Relaxed structures: Fm-3m Cu(100) on Fm-3m NbC(100)

8 cells of Cu(100) on 5 of NbC(100), with [010] along [01-3]; the film is strained by −0.9% and −0.9% in the plane and +1.2% along its normal. The learned potential PET-MAD placed the film on the substrate, for up to three pairs of terminations. DFT then relaxed up to 6 Å on each side of the interface, with the rest of the substrate held and the rest of the film rigid, and the same atoms of each slab alone.

The interface (C30Cu56Nb30), relaxed in r2SCAN+rVV10:
116
Lattice="3.1643 6.3287 0 -6.3287 3.1643 0 0 0 38.4" pbc="T T F"
C -6.325 3.164 7.161
C -3.161 3.164 7.161
C 0.004 3.164 7.161
C -3.161 6.329 7.161
C 0.004 6.329 7.161
Nb -1.579 1.585 7.378
Nb -4.743 4.749 7.378
Nb -1.579 4.749 7.378
Nb 1.586 4.749 7.378
Nb -1.579 7.913 7.378
C -1.58 1.581 9.443
C -4.745 4.746 9.443
C -1.58 4.746 9.443
C 1.584 4.746 9.443
C -1.58 7.91 9.443
Nb -6.327 3.164 9.498
Nb -3.162 3.164 9.498
Nb 0.002 3.164 9.498
Nb -3.162 6.329 9.498
Nb 0.002 6.329 9.498
C 0 0 11.695
Nb -1.582 1.582 11.695
C -3.164 3.164 11.695
C 0 3.164 11.695
Nb -4.746 4.747 11.695
Nb -1.582 4.747 11.695
Nb 1.582 4.747 11.695
C -3.164 6.329 11.695
C 0 6.329 11.695
Nb -1.582 7.911 11.695
Nb 0.001 0.004 13.93
C -1.582 1.582 13.902
Nb -3.166 3.16 13.93
Nb -0.005 3.165 13.93
C -4.747 4.748 13.922
C -1.584 4.746 13.922
C 1.583 4.747 13.922
Nb -3.165 6.329 13.934
Nb 0.005 6.327 13.93
C -1.582 7.909 13.922
Nb -1.583 1.582 16.119
Nb 1.595 4.735 16.142
Nb -4.735 4.759 16.142
Nb -1.595 4.758 16.142
Nb -1.594 7.898 16.142
C -6.324 3.165 16.154
C -3.17 3.163 16.154
C -0.001 3.169 16.154
C -3.164 6.329 16.188
C 0.001 6.323 16.154
Nb -3.189 3.122 18.271
Nb -6.305 3.207 18.271
Nb -0.043 3.188 18.271
Nb -3.164 6.329 18.33
Nb 0.042 6.304 18.272
C -1.583 1.582 18.361
C -1.595 4.715 18.518
C -4.778 4.76 18.514
C 1.595 4.777 18.515
C -1.551 7.898 18.519
Cu -1.585 1.579 20.363
Cu 0.944 2.307 20.543
Cu -2.321 4.105 20.548
Cu 2.308 5.378 20.542
Cu -0.947 7.171 20.547
Cu -4.75 3.155 20.566
Cu -0.006 4.741 20.567
Cu -3.168 6.325 20.99
Cu -0.047 0.775 22.294
Cu -3.124 2.378 22.297
Cu -0.784 3.115 22.295
Cu 0.777 6.367 22.295
Cu 1.495 3.962 22.462
Cu -3.972 4.658 22.463
Cu -1.503 5.52 22.464
Cu -2.365 7.989 22.463
Cu -1.585 1.577 24.163
Cu 0.763 2.347 24.192
Cu -4.75 3.159 24.227
Cu -2.356 3.925 24.193
Cu -0.003 4.741 24.227
Cu 2.348 5.557 24.192
Cu -3.168 6.323 24.186
Cu -0.77 7.136 24.193
Cu -0.003 0.786 25.995
Cu -3.167 2.368 25.995
Cu -0.794 3.159 25.995
Cu 1.579 3.95 25.995
Cu -3.959 4.741 25.995
Cu -1.585 5.532 25.995
Cu 0.788 6.324 25.995
Cu -2.376 7.906 25.995
Cu -1.585 1.578 27.772
Cu 0.788 2.369 27.772
Cu -4.749 3.16 27.772
Cu -2.376 3.951 27.772
Cu -0.003 4.743 27.772
Cu 2.37 5.534 27.772
Cu -3.167 6.325 27.772
Cu -0.794 7.116 27.772
Cu -0.004 0.785 29.568
Cu -3.169 2.368 29.568
Cu -0.795 3.159 29.568
Cu 1.578 3.95 29.568
Cu -3.96 4.741 29.568
Cu -1.587 5.532 29.568
Cu 0.787 6.323 29.568
Cu -2.378 7.905 29.568
Cu -1.587 1.577 31.308
Cu 0.786 2.368 31.308
Cu -4.751 3.159 31.308
Cu -2.378 3.95 31.308
Cu -0.005 4.741 31.308
Cu 2.368 5.532 31.308
Cu -3.169 6.324 31.308
Cu -0.796 7.114 31.308

The strained slab of Fm-3m Cu(100) alone (Cu56), relaxed in r2SCAN+rVV10:
56
Lattice="3.1643 6.3287 0 -6.3287 3.1643 0 0 0 24" pbc="T T F"
Cu -1.583 1.577 6.607
Cu 0.789 2.37 6.607
Cu -4.751 3.16 6.607
Cu -2.377 3.949 6.607
Cu -0.005 4.743 6.607
Cu 2.37 5.531 6.607
Cu -3.165 6.323 6.607
Cu -0.793 7.117 6.607
Cu -0.003 0.786 8.368
Cu -3.167 2.369 8.368
Cu -0.794 3.159 8.368
Cu 1.579 3.951 8.368
Cu -3.958 4.742 8.368
Cu -1.585 5.533 8.368
Cu 0.789 6.324 8.368
Cu -2.377 7.906 8.368
Cu -1.585 1.577 10.192
Cu 0.788 2.368 10.192
Cu -4.75 3.159 10.191
Cu -2.376 3.95 10.192
Cu -0.003 4.742 10.191
Cu 2.37 5.533 10.191
Cu -3.167 6.324 10.192
Cu -0.794 7.115 10.191
Cu -0.002 0.786 12.002
Cu -3.167 2.368 12.002
Cu -0.794 3.159 12.002
Cu 1.58 3.95 12.002
Cu -3.958 4.741 12.002
Cu -1.585 5.532 12.002
Cu 0.789 6.323 12.002
Cu -2.376 7.906 12.002
Cu -1.584 1.578 13.778
Cu 0.789 2.369 13.778
Cu -4.749 3.16 13.778
Cu -2.375 3.951 13.778
Cu -0.002 4.743 13.778
Cu 2.371 5.534 13.778
Cu -3.166 6.325 13.778
Cu -0.793 7.116 13.778
Cu -0.004 0.785 15.574
Cu -3.168 2.368 15.574
Cu -0.795 3.159 15.574
Cu 1.578 3.95 15.574
Cu -3.959 4.741 15.574
Cu -1.586 5.532 15.574
Cu 0.787 6.323 15.574
Cu -2.377 7.905 15.574
Cu -1.586 1.577 17.314
Cu 0.787 2.368 17.314
Cu -4.751 3.159 17.314
Cu -2.377 3.95 17.314
Cu -0.004 4.741 17.314
Cu 2.369 5.532 17.314
Cu -3.169 6.324 17.314
Cu -0.795 7.114 17.314
